Relaxed structures from a DFT study of gaseous B(vinyl)3; name: trivinylborane

They can include metastable forms and fragments. An ion may have rearranged or come apart. Learned potentials proposed many of the starting structures.

The neutral form of B(vinyl)3 (1 B, 6 C and 9 H atoms, singlet), relaxed in ωB97X-D3(BJ):
16
pbc="F F F"
B -0.086 -0.03 -0.119
C 2.038 0.441 -1.472
C 1.183 -0.443 -0.934
H 1.88 1.522 -1.387
H 2.941 0.13 -2.012
H 1.428 -1.505 -1.064
C -0.375 -2.324 0.989
C -0.86 -1.101 0.72
H 0.599 -2.654 0.61
H -0.919 -3.047 1.607
H -1.841 -0.856 1.148
C -1.493 1.942 0.717
C -0.578 1.455 -0.135
H -1.971 1.31 1.474
H -1.802 2.995 0.708
H -0.146 2.166 -0.851

The cation of B(vinyl)3 (1 B, 6 C and 9 H atoms, charge +1, doublet), relaxed in ωB97X-D3(BJ):
16
pbc="F F F"
B 0.06 0.459 -0.05
C 1.228 -0.667 -2.083
C 1.257 -0.213 -0.789
H 2.142 -1.01 -2.581
H 0.307 -0.666 -2.677
H 2.161 -0.371 -0.185
C -0.048 -1.783 1.259
C -0.47 -0.983 0.23
H -0.541 -2.738 1.471
H 0.767 -1.483 1.928
H -1.186 -1.384 -0.502
C -1.498 2.035 1.042
C -0.396 1.857 0.281
H -1.866 3.032 1.31
H -2.072 1.184 1.426
H 0.154 2.732 -0.081

The anion of B(vinyl)3 (1 B, 6 C and 9 H atoms, charge -1, doublet), relaxed in ωB97X-D3(BJ):
16
pbc="F F F"
B -0.001 0 -0.001
C 2.064 0.417 -1.595
C 1.268 -0.374 -0.819
H 1.866 1.489 -1.722
H 2.938 0.024 -2.131
H 1.587 -1.43 -0.782
C -0.457 -2.416 0.964
C -0.746 -1.092 0.82
H 0.405 -2.878 0.466
H -1.069 -3.087 1.583
H -1.643 -0.766 1.375
C -1.603 2.001 0.636
C -0.526 1.464 -0.006
H -2.261 1.393 1.27
H -1.865 3.065 0.553
H 0.041 2.19 -0.612
